Relaxed crystal structures

Rb2AgRhCl6 (P-3m1), relaxed in r2SCAN+rVV10:
{"group": "P-3m1", "cell": {"a": 6.904, "c": 6.457}, "sites": [["Rb", "2d", "1/3", "2/3", 0.285], ["Ag", "1a", 0, 0, 0], ["Rh", "1b", 0, 0, 0.5], ["Cl", "6i", 0.1626, 0.8374, 0.7091]]}

Cs2NaRhI6 (Fm-3m), relaxed in r2SCAN+rVV10:
{"group": "Fm-3m", "cell": {"a": 11.565}, "sites": [["Cs", "8c", 0.25, 0.25, 0.25], ["Na", "4b", 0.5, 0.5, 0.5], ["Rh", "4a", 0, 0, 0], ["I", "24e", 0.2327, 0, 0]]}

Sr2RhSbO6 (P21/c), relaxed in r2SCAN+rVV10:
{"group": "P2_1/n", "cell": {"a": 5.635, "b": 5.587, "c": 7.923, "beta": 89.91}, "sites": [["Sr", "4e", 0.005, 0.0288, 0.251], ["Sb", "2c", 0, 0.5, 0], ["Rh", "2b", 0.5, 0, 0], ["O", "4e", 0.2776, 0.2875, 0.0361], ["O", "4e", 0.2109, 0.7795, 0.0358], ["O", "4e", 0.9313, 0.4925, 0.2452]]}

Sr2RhTaO6 (P21/c), relaxed in r2SCAN+rVV10:
{"group": "P2_1/n", "cell": {"a": 5.621, "b": 5.581, "c": 7.907, "beta": 89.99}, "sites": [["Sr", "4e", 0.0024, 0.0139, 0.2509], ["Ta", "2c", 0, 0.5, 0], ["Rh", "2b", 0.5, 0, 0], ["O", "4e", 0.2667, 0.2736, 0.0261], ["O", "4e", 0.2254, 0.768, 0.0263], ["O", "4e", 0.9493, 0.4961, 0.2466]]}

Cs2AgRhF6 (Fm-3m), relaxed in r2SCAN:
{"group": "Fm-3m", "cell": {"a": 8.843}, "sites": [["Cs", "8c", 0.25, 0.25, 0.25], ["Ag", "4b", 0.5, 0.5, 0.5], ["Rh", "4a", 0, 0, 0], ["F", "24e", 0.2266, 0, 0]]}

Cs2CuRhF6 (P-3m1), relaxed in r2SCAN:
{"group": "P-3m1", "cell": {"a": 6.196, "c": 5.548}, "sites": [["Cs", "2d", "1/3", "2/3", 0.2453], ["Cu", "1a", 0, 0, 0], ["Rh", "1b", 0, 0, 0.5], ["F", "6i", 0.148, 0.852, 0.717]]}

Cs2LiRhI6 (P-3m1), relaxed in r2SCAN+rVV10:
{"group": "P-3m1", "cell": {"a": 7.974, "c": 6.839}, "sites": [["Cs", "2d", "1/3", "2/3", 0.2572], ["Li", "1a", 0, 0, 0], ["Rh", "1b", 0, 0, 0.5], ["I", "6i", 0.1607, 0.8393, 0.7262]]}

Cs2AuRhCl6 (P-3m1), relaxed in r2SCAN:
{"group": "P-3m1", "cell": {"a": 7.181, "c": 6.656}, "sites": [["Cs", "2d", "1/3", "2/3", 0.2672], ["Au", "1a", 0, 0, 0], ["Rh", "1b", 0, 0, 0.5], ["Cl", "6i", 0.1558, 0.8442, 0.7054]]}
